Relaxed structures from a DFT study of Mn at the Σ9 (111)/(-1-15)[1-10] asymmetric tilt grain boundary in fcc Cu

They can include metastable forms and reference structures, such as a clean host or a free molecule. Learned potentials proposed many of the starting structures, and made any amorphous part.

A periodic cell (Cu215Mn, net moment 4.4 μB), relaxed in r2SCAN with the first 36 atoms held:
216
Lattice="7.5851 0 0 0 13.1378 0 0 6.1468 25.0538" pbc="T T T"
Cu 1.896 10.55 0.314
Cu 4.425 10.55 0.314
Cu 6.953 10.55 0.314
Cu 0.632 3.901 0.611
Cu 3.16 3.901 0.611
Cu 5.689 3.901 0.611
Cu 0.632 8.397 0.719
Cu 3.16 8.397 0.719
Cu 5.689 8.397 0.719
Cu 0.632 12.744 0.746
Cu 3.16 12.744 0.746
Cu 5.689 12.744 0.746
Cu 1.896 1.789 0.836
Cu 4.425 1.789 0.836
Cu 6.953 1.789 0.836
Cu 1.896 6.117 0.781
Cu 4.425 6.117 0.781
Cu 6.953 6.117 0.781
Cu 0.632 15.671 23.063
Cu 3.16 15.671 23.063
Cu 5.689 15.671 23.063
Cu 1.896 9.427 23.231
Cu 4.425 9.427 23.231
Cu 6.953 9.427 23.231
Cu 0.632 18.055 23.549
Cu 3.16 18.055 23.549
Cu 5.689 18.055 23.549
Cu 0.632 11.553 23.761
Cu 3.16 11.553 23.761
Cu 5.689 11.553 23.761
Cu 0.632 7.413 23.896
Cu 3.16 7.413 23.896
Cu 5.689 7.413 23.896
Cu 1.896 13.727 23.872
Cu 4.425 13.727 23.872
Cu 6.953 13.727 23.872
Cu 0.636 9.907 2.62
Cu 3.164 9.907 2.621
Cu 5.693 9.907 2.621
Cu 1.899 12.037 2.747
Cu 4.428 12.037 2.747
Cu 6.956 12.037 2.747
Cu 0.636 1.086 2.837
Cu 3.164 1.086 2.838
Cu 5.692 1.086 2.838
Cu 1.901 3.298 2.788
Cu 4.43 3.298 2.788
Cu 6.958 3.298 2.788
Cu 0.636 5.449 2.804
Cu 3.164 5.449 2.802
Cu 5.693 5.45 2.803
Cu 1.9 7.674 2.758
Cu 4.428 7.673 2.758
Cu 6.957 7.674 2.758
Cu 1.905 9.163 4.745
Cu 4.434 9.164 4.744
Cu 6.962 9.163 4.745
Cu 0.641 6.953 4.811
Cu 3.169 6.952 4.81
Cu 5.699 6.953 4.809
Cu 0.641 11.327 4.788
Cu 3.169 11.328 4.79
Cu 5.697 11.328 4.79
Cu 0.642 2.57 4.866
Cu 3.171 2.571 4.867
Cu 5.699 2.571 4.868
Cu 1.905 4.749 4.874
Cu 6.962 4.75 4.874
Cu 4.434 4.751 4.87
Cu 1.905 13.514 4.851
Cu 4.433 13.514 4.852
Cu 6.962 13.513 4.851
Cu 0.642 8.432 6.83
Cu 3.17 8.433 6.829
Cu 5.7 8.433 6.828
Cu 1.907 1.848 6.932
Cu 4.436 1.849 6.936
Cu 6.964 1.848 6.932
Cu 3.174 4.02 6.949
Cu 5.696 4.02 6.95
Cu 1.905 6.235 6.878
Cu 4.434 6.238 6.873
Cu 6.963 6.236 6.878
Cu 1.906 10.605 6.853
Cu 4.434 10.606 6.853
Cu 6.963 10.605 6.853
Cu 0.643 12.8 6.871
Cu 3.171 12.803 6.873
Cu 5.7 12.802 6.873
Cu 0.642 4.018 6.95
Cu 0.645 5.516 8.922
Cu 3.182 5.521 8.918
Cu 5.695 5.521 8.918
Cu 1.911 7.728 8.906
Cu 4.439 7.732 8.902
Cu 6.967 7.728 8.906
Cu 0.647 9.871 8.935
Cu 3.175 9.872 8.935
Cu 5.703 9.872 8.935
Cu 1.913 12.087 8.881
Cu 4.441 12.092 8.883
Cu 6.97 12.087 8.881
Cu 0.648 14.276 8.986
Cu 3.174 14.28 8.987
Cu 5.706 14.28 8.986
Cu 1.918 3.281 9.064
Cu 4.439 3.273 9.078
Cu 6.96 3.281 9.065
Cu 1.934 4.826 10.936
Cu 6.947 4.825 10.937
Cu 0.65 7.061 10.934
Cu 3.184 7.064 10.933
Cu 5.702 7.065 10.933
Cu 0.653 11.376 10.878
Cu 3.185 11.373 10.877
Cu 5.706 11.373 10.877
Cu 4.441 4.787 10.956
Cu 1.927 13.543 10.988
Cu 6.96 13.542 10.988
Cu 4.444 13.558 10.986
Cu 1.919 9.269 11.138
Cu 4.448 9.27 11.138
Cu 6.976 9.27 11.138
Mn 0.65 15.801 11.444
Cu 3.199 15.772 11.44
Cu 5.685 15.772 11.441
Cu 0.642 5.51 12.869
Cu 3.172 5.532 12.879
Cu 5.698 5.533 12.88
Cu 1.916 11.85 12.88
Cu 4.443 11.857 12.878
Cu 6.97 11.85 12.88
Cu 1.905 7.711 13.013
Cu 4.434 7.716 13.016
Cu 6.965 7.711 13.013
Cu 4.447 14.358 13.247
Cu 1.933 14.348 13.257
Cu 6.96 14.346 13.257
Cu 0.648 9.841 13.566
Cu 3.177 9.843 13.568
Cu 5.705 9.843 13.568
Cu 1.917 3.606 13.778
Cu 4.436 3.606 13.757
Cu 6.955 3.605 13.778
Cu 0.65 12.726 14.738
Cu 3.182 12.723 14.744
Cu 5.702 12.723 14.744
Cu 1.901 6.082 14.861
Cu 4.431 6.084 14.864
Cu 6.963 6.082 14.861
Cu 1.916 8.482 15.324
Cu 4.444 8.484 15.327
Cu 6.972 8.482 15.324
Cu 0.648 15.12 15.291
Cu 3.181 15.119 15.301
Cu 5.7 15.119 15.301
Cu 1.909 10.873 15.765
Cu 4.437 10.871 15.773
Cu 6.966 10.873 15.765
Cu 0.638 4.322 15.975
Cu 3.169 4.322 15.974
Cu 5.693 4.322 15.974
Cu 1.909 13.419 16.731
Cu 4.438 13.419 16.736
Cu 6.967 13.419 16.731
Cu 0.642 6.862 16.828
Cu 3.17 6.861 16.828
Cu 5.7 6.861 16.827
Cu 0.644 9.262 17.355
Cu 3.171 9.261 17.357
Cu 5.702 9.261 17.357
Cu 1.905 15.817 17.38
Cu 4.434 15.819 17.385
Cu 6.962 15.817 17.38
Cu 0.64 11.637 17.9
Cu 3.167 11.637 17.901
Cu 5.697 11.637 17.901
Cu 1.902 5.107 18.028
Cu 4.43 5.109 18.03
Cu 6.958 5.107 18.028
Cu 0.641 14.148 18.776
Cu 3.169 14.149 18.777
Cu 5.699 14.149 18.777
Cu 1.905 7.607 18.877
Cu 4.434 7.608 18.876
Cu 6.963 7.607 18.877
Cu 1.901 9.98 19.423
Cu 4.43 9.98 19.423
Cu 6.959 9.98 19.423
Cu 0.638 16.575 19.424
Cu 3.166 16.575 19.425
Cu 5.695 16.576 19.425
Cu 1.901 12.378 19.944
Cu 4.429 12.378 19.944
Cu 6.958 12.378 19.944
Cu 0.635 5.835 20.065
Cu 3.163 5.837 20.065
Cu 5.692 5.837 20.065
Cu 1.903 14.941 20.84
Cu 4.431 14.942 20.84
Cu 6.96 14.941 20.84
Cu 0.637 8.373 21.016
Cu 3.166 8.373 21.016
Cu 5.694 8.373 21.016
Cu 0.631 10.76 21.455
Cu 3.159 10.76 21.455
Cu 5.688 10.76 21.455
Cu 1.897 17.275 21.509
Cu 4.426 17.275 21.509
Cu 6.954 17.275 21.509
Cu 0.637 13.159 21.898
Cu 3.166 13.159 21.898
Cu 5.694 13.159 21.898
Cu 1.897 6.527 22.05
Cu 6.954 6.527 22.05
Cu 4.425 6.527 22.05

A periodic cell (Cu215Mn, net moment 4.3 μB), relaxed in r2SCAN with the first 36 atoms held:
216
Lattice="7.5851 0 0 0 13.1378 0 0 6.1468 25.0538" pbc="T T T"
Cu 1.896 10.55 0.314
Cu 4.425 10.55 0.314
Cu 6.953 10.55 0.314
Cu 0.632 3.901 0.611
Cu 3.16 3.901 0.611
Cu 5.689 3.901 0.611
Cu 0.632 8.397 0.719
Cu 3.16 8.397 0.719
Cu 5.689 8.397 0.719
Cu 0.632 12.744 0.746
Cu 3.16 12.744 0.746
Cu 5.689 12.744 0.746
Cu 1.896 1.789 0.836
Cu 4.425 1.789 0.836
Cu 6.953 1.789 0.836
Cu 1.896 6.117 0.781
Cu 4.425 6.117 0.781
Cu 6.953 6.117 0.781
Cu 0.632 15.671 23.063
Cu 3.16 15.671 23.063
Cu 5.689 15.671 23.063
Cu 1.896 9.427 23.231
Cu 4.425 9.427 23.231
Cu 6.953 9.427 23.231
Cu 0.632 18.055 23.549
Cu 3.16 18.055 23.549
Cu 5.689 18.055 23.549
Cu 0.632 11.553 23.761
Cu 3.16 11.553 23.761
Cu 5.689 11.553 23.761
Cu 0.632 7.413 23.896
Cu 3.16 7.413 23.896
Cu 5.689 7.413 23.896
Cu 1.896 13.727 23.872
Cu 4.425 13.727 23.872
Cu 6.953 13.727 23.872
Cu 0.636 9.9 2.62
Cu 3.164 9.9 2.62
Cu 5.693 9.9 2.622
Cu 1.899 12.032 2.741
Cu 4.428 12.032 2.74
Cu 6.956 12.032 2.74
Cu 0.636 1.084 2.833
Cu 3.164 1.084 2.833
Cu 5.692 1.084 2.833
Cu 1.902 3.296 2.789
Cu 4.43 3.296 2.788
Cu 6.959 3.296 2.789
Cu 0.636 5.444 2.808
Cu 3.164 5.445 2.807
Cu 5.693 5.445 2.808
Cu 1.9 7.666 2.761
Cu 4.428 7.666 2.761
Cu 6.957 7.666 2.761
Cu 1.905 9.152 4.743
Cu 4.434 9.152 4.744
Cu 6.962 9.152 4.744
Cu 0.641 6.939 4.82
Cu 3.17 6.939 4.82
Cu 5.698 6.94 4.819
Cu 0.64 11.319 4.779
Cu 3.169 11.319 4.779
Cu 5.697 11.32 4.78
Cu 1.905 13.508 4.839
Cu 4.433 13.508 4.839
Cu 6.962 13.508 4.84
Cu 0.641 2.567 4.865
Cu 3.17 2.567 4.865
Cu 5.699 2.567 4.865
Cu 1.905 4.741 4.884
Cu 4.433 4.742 4.884
Cu 6.962 4.742 4.884
Cu 0.642 8.417 6.829
Cu 3.171 8.417 6.829
Cu 5.699 8.418 6.83
Cu 1.906 10.592 6.838
Cu 4.435 10.593 6.84
Cu 6.963 10.593 6.84
Cu 1.908 1.841 6.923
Cu 4.437 1.842 6.922
Cu 6.963 1.842 6.922
Cu 1.906 6.217 6.897
Cu 4.435 6.219 6.898
Cu 6.961 6.219 6.898
Cu 0.643 12.792 6.852
Cu 3.172 12.792 6.852
Cu 5.7 12.794 6.855
Cu 0.641 4.008 6.969
Cu 3.171 4.008 6.969
Cu 5.699 4.01 6.968
Cu 1.911 7.715 8.904
Cu 4.442 7.715 8.908
Cu 6.967 7.715 8.908
Cu 0.647 9.86 8.919
Cu 3.175 9.86 8.919
Cu 5.704 9.861 8.921
Cu 1.913 12.077 8.853
Cu 4.442 12.08 8.857
Cu 6.968 12.08 8.857
Cu 0.645 5.496 8.959
Cu 3.175 5.496 8.959
Cu 5.703 5.493 8.963
Cu 0.646 14.266 8.959
Cu 3.178 14.266 8.959
Cu 5.705 14.269 8.964
Cu 1.911 3.263 9.086
Cu 4.44 3.261 9.086
Cu 6.966 3.261 9.086
Cu 0.649 11.377 10.845
Cu 3.185 11.377 10.845
Cu 0.652 7.065 10.933
Cu 3.179 7.066 10.933
Cu 5.708 7.054 10.941
Cu 5.709 11.375 10.852
Cu 1.915 13.535 10.944
Cu 1.912 4.76 11.004
Cu 4.439 4.752 11.002
Cu 6.971 4.752 11.003
Cu 4.447 13.549 10.96
Cu 6.968 13.549 10.96
Cu 1.919 9.279 11.122
Cu 4.448 9.272 11.117
Cu 6.976 9.273 11.117
Cu 0.648 15.718 11.364
Cu 3.178 15.719 11.365
Cu 5.706 15.738 11.399
Cu 1.914 11.827 12.84
Cu 4.44 11.874 12.842
Cu 6.972 11.874 12.842
Cu 0.623 5.625 12.886
Cu 3.188 5.625 12.885
Cu 5.698 5.598 12.893
Cu 1.905 7.777 13.025
Cu 4.441 7.78 13.026
Cu 6.954 7.781 13.026
Cu 1.917 14.286 13.206
Cu 4.44 14.383 13.219
Cu 6.98 14.383 13.218
Mn 1.906 3.591 13.62
Cu 0.642 9.885 13.622
Cu 3.182 9.884 13.622
Cu 5.704 9.901 13.619
Cu 4.458 3.64 13.72
Cu 6.938 3.64 13.72
Cu 0.648 12.713 14.713
Cu 3.179 12.713 14.713
Cu 5.706 12.735 14.707
Cu 1.904 6.114 14.876
Cu 4.432 6.114 14.88
Cu 6.96 6.114 14.881
Cu 1.915 8.505 15.35
Cu 4.444 8.505 15.349
Cu 6.97 8.506 15.35
Cu 0.64 15.11 15.271
Cu 3.18 15.111 15.27
Cu 5.703 15.131 15.269
Cu 1.909 10.893 15.797
Cu 4.44 10.897 15.796
Cu 6.962 10.898 15.796
Cu 0.634 4.322 15.951
Cu 3.171 4.323 15.951
Cu 5.695 4.33 15.958
Cu 1.91 13.417 16.71
Cu 4.441 13.416 16.713
Cu 6.962 13.416 16.713
Cu 0.643 6.874 16.845
Cu 3.17 6.874 16.846
Cu 5.699 6.875 16.846
Cu 0.644 9.273 17.376
Cu 3.173 9.273 17.377
Cu 5.701 9.274 17.378
Cu 1.905 15.818 17.355
Cu 4.434 15.818 17.362
Cu 6.961 15.818 17.362
Cu 5.696 11.649 17.92
Cu 0.639 11.652 17.914
Cu 3.168 11.651 17.914
Cu 1.902 5.104 18.014
Cu 4.431 5.107 18.021
Cu 6.957 5.107 18.021
Cu 0.642 14.152 18.759
Cu 3.169 14.152 18.759
Cu 5.698 14.152 18.762
Cu 1.905 7.614 18.893
Cu 4.434 7.614 18.893
Cu 6.962 7.614 18.893
Cu 1.901 9.991 19.435
Cu 4.429 9.989 19.437
Cu 6.959 9.989 19.436
Cu 0.638 16.573 19.41
Cu 3.165 16.573 19.411
Cu 5.694 16.575 19.413
Cu 1.901 12.392 19.951
Cu 4.428 12.392 19.951
Cu 6.958 12.392 19.951
Cu 0.636 5.831 20.058
Cu 3.163 5.831 20.058
Cu 5.692 5.833 20.063
Cu 1.903 14.942 20.828
Cu 4.431 14.943 20.829
Cu 6.96 14.943 20.829
Cu 0.637 8.379 21.028
Cu 3.165 8.379 21.028
Cu 5.694 8.379 21.028
Cu 0.631 10.769 21.46
Cu 3.159 10.769 21.46
Cu 5.688 10.769 21.46
Cu 1.897 17.272 21.505
Cu 4.425 17.273 21.505
Cu 6.954 17.273 21.505
Cu 0.637 13.168 21.902
Cu 3.166 13.168 21.902
Cu 5.694 13.168 21.902
Cu 1.897 6.524 22.047
Cu 4.424 6.525 22.047
Cu 6.954 6.525 22.047

A periodic cell (Cu215Mn, net moment 4.4 μB), relaxed in r2SCAN with the first 36 atoms held:
216
Lattice="7.5851 0 0 0 13.1378 0 0 6.1468 25.0538" pbc="T T T"
Cu 1.896 10.55 0.314
Cu 4.425 10.55 0.314
Cu 6.953 10.55 0.314
Cu 0.632 3.901 0.611
Cu 3.16 3.901 0.611
Cu 5.689 3.901 0.611
Cu 0.632 8.397 0.719
Cu 3.16 8.397 0.719
Cu 5.689 8.397 0.719
Cu 0.632 12.744 0.746
Cu 3.16 12.744 0.746
Cu 5.689 12.744 0.746
Cu 1.896 1.789 0.836
Cu 4.425 1.789 0.836
Cu 6.953 1.789 0.836
Cu 1.896 6.117 0.781
Cu 4.425 6.117 0.781
Cu 6.953 6.117 0.781
Cu 0.632 15.671 23.063
Cu 3.16 15.671 23.063
Cu 5.689 15.671 23.063
Cu 1.896 9.427 23.231
Cu 4.425 9.427 23.231
Cu 6.953 9.427 23.231
Cu 0.632 18.055 23.549
Cu 3.16 18.055 23.549
Cu 5.689 18.055 23.549
Cu 0.632 11.553 23.761
Cu 3.16 11.553 23.761
Cu 5.689 11.553 23.761
Cu 0.632 7.413 23.896
Cu 3.16 7.413 23.896
Cu 5.689 7.413 23.896
Cu 1.896 13.727 23.872
Cu 4.425 13.727 23.872
Cu 6.953 13.727 23.872
Cu 0.636 9.898 2.622
Cu 3.164 9.898 2.622
Cu 5.693 9.898 2.622
Cu 1.899 12.029 2.741
Cu 4.428 12.029 2.741
Cu 6.957 12.029 2.741
Cu 0.636 1.08 2.835
Cu 3.164 1.08 2.834
Cu 5.693 1.08 2.834
Cu 1.902 3.293 2.788
Cu 4.43 3.293 2.788
Cu 6.959 3.293 2.788
Cu 0.636 5.442 2.807
Cu 3.164 5.442 2.806
Cu 5.693 5.442 2.806
Cu 1.9 7.664 2.76
Cu 4.429 7.664 2.76
Cu 6.957 7.664 2.76
Cu 1.905 9.149 4.745
Cu 4.434 9.149 4.743
Cu 6.962 9.149 4.745
Cu 0.641 6.936 4.817
Cu 3.169 6.936 4.816
Cu 5.698 6.936 4.816
Cu 0.64 11.315 4.782
Cu 3.168 11.315 4.781
Cu 5.698 11.315 4.781
Cu 1.905 13.502 4.843
Cu 4.433 13.502 4.843
Cu 6.962 13.502 4.843
Cu 0.642 2.561 4.865
Cu 3.171 2.561 4.864
Cu 5.698 2.561 4.864
Cu 1.905 4.736 4.881
Cu 4.433 4.737 4.881
Cu 6.962 4.736 4.881
Cu 0.642 8.413 6.829
Cu 3.171 8.412 6.827
Cu 5.699 8.412 6.827
Cu 1.906 10.589 6.843
Cu 4.435 10.589 6.839
Cu 6.963 10.589 6.843
Cu 1.908 1.835 6.922
Cu 4.436 1.834 6.923
Cu 6.963 1.835 6.922
Cu 1.905 6.213 6.89
Cu 4.434 6.214 6.891
Cu 6.963 6.213 6.891
Cu 0.643 12.784 6.86
Cu 3.171 12.784 6.861
Cu 5.7 12.784 6.861
Cu 0.642 3.999 6.968
Cu 3.17 4 6.966
Cu 5.699 3.999 6.966
Cu 0.646 5.487 8.947
Cu 3.174 5.485 8.944
Cu 5.703 5.485 8.944
Cu 1.912 7.706 8.903
Cu 4.44 7.708 8.905
Cu 6.967 7.706 8.903
Cu 0.647 9.859 8.922
Cu 3.176 9.857 8.916
Cu 5.702 9.857 8.916
Cu 1.91 12.072 8.874
Cu 4.441 12.071 8.87
Cu 6.971 12.072 8.874
Cu 0.648 14.259 8.953
Cu 3.178 14.257 8.959
Cu 5.703 14.257 8.959
Cu 1.912 3.248 9.092
Cu 4.439 3.247 9.091
Cu 6.968 3.248 9.092
Cu 0.652 7.035 10.936
Cu 3.183 7.027 10.932
Cu 5.704 7.026 10.931
Cu 0.653 11.361 10.886
Cu 3.183 11.361 10.862
Cu 5.708 11.36 10.863
Cu 1.912 4.761 10.983
Cu 4.44 4.755 10.981
Cu 6.968 4.762 10.983
Cu 1.912 13.575 10.953
Cu 4.443 13.555 10.964
Cu 6.974 13.574 10.953
Cu 1.927 9.239 11.093
Cu 4.448 9.246 11.106
Cu 6.969 9.238 11.092
Cu 0.649 15.761 11.422
Cu 3.179 15.753 11.423
Cu 5.704 15.754 11.424
Cu 1.951 11.952 12.836
Cu 6.933 11.953 12.837
Cu 3.175 5.543 12.891
Cu 5.694 5.543 12.891
Cu 0.642 5.552 12.891
Cu 4.442 11.886 12.857
Cu 1.922 7.721 13.009
Cu 4.435 7.733 13.012
Cu 6.949 7.721 13.009
Cu 1.918 14.396 13.228
Cu 4.447 14.367 13.227
Cu 6.976 14.397 13.228
Mn 0.648 9.922 13.514
Cu 3.194 9.88 13.56
Cu 5.687 9.879 13.559
Cu 1.905 3.626 13.748
Cu 4.434 3.609 13.737
Cu 6.964 3.627 13.748
Cu 0.65 12.73 14.716
Cu 3.181 12.743 14.732
Cu 5.704 12.742 14.733
Cu 1.904 6.104 14.872
Cu 4.431 6.106 14.872
Cu 6.958 6.103 14.871
Cu 1.925 8.502 15.33
Cu 4.442 8.506 15.327
Cu 6.959 8.501 15.33
Cu 0.647 15.129 15.282
Cu 3.176 15.131 15.281
Cu 5.704 15.131 15.281
Cu 1.917 10.899 15.795
Cu 4.437 10.895 15.781
Cu 6.959 10.898 15.795
Cu 0.638 4.329 15.96
Cu 3.167 4.329 15.957
Cu 5.694 4.329 15.957
Cu 1.908 13.427 16.722
Cu 4.439 13.429 16.726
Cu 6.969 13.427 16.722
Cu 0.642 6.877 16.833
Cu 3.173 6.874 16.838
Cu 5.695 6.874 16.838
Cu 0.644 9.276 17.357
Cu 3.175 9.275 17.366
Cu 5.698 9.275 17.366
Cu 1.906 15.824 17.37
Cu 4.434 15.826 17.37
Cu 6.962 15.824 17.369
Cu 0.64 11.653 17.913
Cu 3.171 11.653 17.914
Cu 5.694 11.653 17.913
Cu 1.901 5.112 18.018
Cu 4.43 5.109 18.022
Cu 6.958 5.112 18.018
Cu 0.642 14.157 18.77
Cu 3.17 14.156 18.77
Cu 5.699 14.156 18.77
Cu 1.904 7.617 18.881
Cu 4.433 7.616 18.885
Cu 6.962 7.617 18.881
Cu 1.901 9.989 19.427
Cu 4.43 9.991 19.431
Cu 6.959 9.989 19.427
Cu 0.637 16.581 19.417
Cu 3.165 16.579 19.418
Cu 5.695 16.58 19.418
Cu 1.901 12.389 19.949
Cu 6.957 12.389 19.949
Cu 4.43 12.392 19.952
Cu 0.635 5.839 20.06
Cu 3.163 5.839 20.06
Cu 5.692 5.838 20.06
Cu 1.903 14.946 20.835
Cu 4.431 14.946 20.835
Cu 6.96 14.946 20.835
Cu 0.637 8.378 21.02
Cu 3.165 8.379 21.021
Cu 5.694 8.379 21.021
Cu 0.63 10.766 21.457
Cu 3.158 10.767 21.458
Cu 5.688 10.767 21.458
Cu 1.897 17.277 21.506
Cu 4.425 17.277 21.507
Cu 6.954 17.277 21.506
Cu 0.637 13.165 21.9
Cu 3.165 13.168 21.901
Cu 5.695 13.167 21.901
Cu 1.897 6.528 22.048
Cu 4.425 6.528 22.048
Cu 6.953 6.528 22.048

A periodic cell (Cu215Mn, net moment 4.3 μB), relaxed in r2SCAN with the first 36 atoms held:
216
Lattice="7.5851 0 0 0 13.1378 0 0 6.1468 25.0538" pbc="T T T"
Cu 1.896 10.55 0.314
Cu 4.425 10.55 0.314
Cu 6.953 10.55 0.314
Cu 0.632 3.901 0.611
Cu 3.16 3.901 0.611
Cu 5.689 3.901 0.611
Cu 0.632 8.397 0.719
Cu 3.16 8.397 0.719
Cu 5.689 8.397 0.719
Cu 0.632 12.744 0.746
Cu 3.16 12.744 0.746
Cu 5.689 12.744 0.746
Cu 1.896 1.789 0.836
Cu 4.425 1.789 0.836
Cu 6.953 1.789 0.836
Cu 1.896 6.117 0.781
Cu 4.425 6.117 0.781
Cu 6.953 6.117 0.781
Cu 0.632 15.671 23.063
Cu 3.16 15.671 23.063
Cu 5.689 15.671 23.063
Cu 1.896 9.427 23.231
Cu 4.425 9.427 23.231
Cu 6.953 9.427 23.231
Cu 0.632 18.055 23.549
Cu 3.16 18.055 23.549
Cu 5.689 18.055 23.549
Cu 0.632 11.553 23.761
Cu 3.16 11.553 23.761
Cu 5.689 11.553 23.761
Cu 0.632 7.413 23.896
Cu 3.16 7.413 23.896
Cu 5.689 7.413 23.896
Cu 1.896 13.727 23.872
Cu 4.425 13.727 23.872
Cu 6.953 13.727 23.872
Cu 0.635 9.904 2.62
Cu 3.164 9.904 2.62
Cu 5.692 9.904 2.62
Cu 1.899 12.037 2.738
Cu 4.427 12.037 2.736
Cu 6.957 12.037 2.736
Cu 0.636 1.093 2.829
Cu 3.164 1.093 2.829
Cu 5.692 1.092 2.828
Cu 1.902 3.304 2.787
Cu 4.43 3.304 2.788
Cu 6.958 3.304 2.788
Cu 0.636 5.452 2.813
Cu 3.164 5.452 2.812
Cu 5.693 5.452 2.813
Cu 1.9 7.67 2.763
Cu 4.428 7.67 2.764
Cu 6.957 7.67 2.764
Cu 1.905 9.159 4.746
Cu 4.434 9.159 4.746
Cu 6.961 9.159 4.747
Cu 0.641 6.949 4.826
Cu 3.169 6.949 4.825
Cu 5.698 6.949 4.827
Cu 0.64 11.328 4.772
Cu 3.168 11.328 4.773
Cu 5.697 11.329 4.768
Cu 1.905 13.522 4.828
Cu 4.432 13.522 4.827
Cu 6.962 13.522 4.827
Cu 0.642 2.58 4.864
Cu 3.17 2.58 4.864
Cu 5.698 2.58 4.863
Cu 1.905 4.751 4.889
Cu 4.433 4.753 4.892
Cu 6.961 4.753 4.892
Cu 0.641 8.429 6.839
Cu 3.17 8.429 6.838
Cu 5.698 8.429 6.842
Cu 1.905 10.605 6.832
Cu 4.436 10.608 6.827
Cu 6.96 10.608 6.828
Cu 0.644 12.811 6.832
Cu 3.17 12.81 6.832
Cu 5.7 12.813 6.827
Cu 1.907 1.859 6.919
Cu 4.435 1.86 6.917
Cu 6.965 1.86 6.917
Cu 1.905 6.232 6.903
Cu 4.433 6.235 6.909
Cu 6.962 6.235 6.909
Cu 0.642 4.021 6.979
Cu 3.17 4.021 6.979
Cu 5.698 4.023 6.98
Cu 1.912 12.107 8.829
Cu 4.447 12.114 8.822
Cu 6.963 12.114 8.822
Cu 1.911 7.731 8.927
Cu 4.436 7.737 8.932
Cu 6.97 7.737 8.932
Cu 0.64 9.887 8.916
Cu 3.18 9.887 8.915
Cu 5.703 9.888 8.915
Cu 0.647 14.284 8.949
Cu 3.176 14.284 8.949
Cu 5.704 14.288 8.944
Cu 0.645 5.51 8.963
Cu 3.173 5.51 8.963
Cu 5.702 5.516 8.965
Cu 1.91 3.27 9.107
Cu 4.439 3.272 9.107
Cu 6.967 3.272 9.107
Cu 5.71 11.44 10.813
Cu 0.632 11.465 10.802
Cu 3.202 11.466 10.801
Cu 1.911 4.783 10.998
Cu 4.442 4.782 10.999
Cu 6.965 4.783 10.999
Cu 0.644 7.052 10.966
Cu 3.184 7.052 10.966
Cu 5.707 7.071 10.961
Cu 1.914 13.612 10.953
Cu 4.45 13.619 10.952
Cu 6.964 13.619 10.953
Cu 4.472 9.319 11.139
Cu 6.951 9.318 11.139
Mn 1.92 9.338 11.232
Cu 0.648 15.783 11.46
Cu 3.176 15.782 11.459
Cu 5.705 15.786 11.465
Cu 1.914 11.838 12.808
Cu 4.442 11.845 12.819
Cu 6.972 11.845 12.82
Cu 0.641 5.551 12.917
Cu 3.17 5.551 12.917
Cu 5.698 5.572 12.91
Cu 4.426 7.769 13.032
Cu 6.968 7.767 13.033
Cu 1.904 7.712 13.095
Cu 1.917 14.339 13.23
Cu 4.444 14.343 13.231
Cu 6.975 14.343 13.231
Cu 5.706 9.887 13.647
Cu 1.906 3.596 13.732
Cu 4.437 3.602 13.727
Cu 6.96 3.602 13.727
Cu 0.649 9.888 13.68
Cu 3.178 9.889 13.682
Cu 0.652 12.689 14.699
Cu 3.175 12.689 14.699
Cu 5.706 12.695 14.699
Cu 1.903 6.076 14.914
Cu 4.431 6.104 14.889
Cu 6.96 6.104 14.89
Cu 0.647 15.097 15.269
Cu 3.176 15.097 15.269
Cu 5.704 15.105 15.27
Cu 1.916 8.485 15.385
Cu 4.45 8.49 15.367
Cu 6.969 8.489 15.367
Cu 1.909 10.884 15.824
Cu 4.44 10.885 15.819
Cu 6.964 10.885 15.818
Cu 0.631 4.297 15.947
Cu 3.173 4.297 15.947
Cu 5.694 4.309 15.945
Cu 1.91 13.401 16.703
Cu 4.438 13.401 16.702
Cu 6.966 13.401 16.702
Cu 0.639 6.863 16.861
Cu 3.175 6.863 16.861
Cu 5.699 6.862 16.859
Cu 0.642 9.264 17.393
Cu 3.176 9.265 17.393
Cu 5.702 9.264 17.393
Cu 1.905 15.802 17.357
Cu 4.434 15.801 17.358
Cu 6.96 15.801 17.358
Cu 0.639 11.646 17.927
Cu 3.169 11.646 17.927
Cu 5.697 11.646 17.928
Cu 1.902 5.088 18.01
Cu 4.43 5.088 18.015
Cu 6.958 5.088 18.015
Cu 0.641 14.14 18.756
Cu 3.17 14.14 18.756
Cu 5.698 14.139 18.757
Cu 1.905 7.606 18.903
Cu 4.434 7.606 18.905
Cu 6.961 7.606 18.905
Cu 1.902 9.984 19.445
Cu 4.431 9.984 19.446
Cu 6.959 9.984 19.446
Cu 0.638 16.562 19.409
Cu 3.165 16.562 19.41
Cu 5.694 16.562 19.41
Cu 1.901 12.388 19.957
Cu 4.429 12.388 19.958
Cu 6.958 12.388 19.958
Cu 0.636 5.819 20.057
Cu 3.163 5.819 20.057
Cu 5.692 5.819 20.059
Cu 1.903 14.936 20.827
Cu 4.431 14.936 20.827
Cu 6.96 14.936 20.827
Cu 0.637 8.375 21.036
Cu 3.165 8.375 21.036
Cu 5.694 8.376 21.037
Cu 0.631 10.767 21.463
Cu 3.159 10.766 21.464
Cu 5.688 10.767 21.463
Cu 1.897 17.266 21.504
Cu 4.425 17.266 21.504
Cu 6.954 17.266 21.504
Cu 0.637 13.167 21.904
Cu 3.166 13.167 21.905
Cu 5.694 13.166 21.905
Cu 1.897 6.519 22.046
Cu 4.425 6.519 22.046
Cu 6.954 6.519 22.046
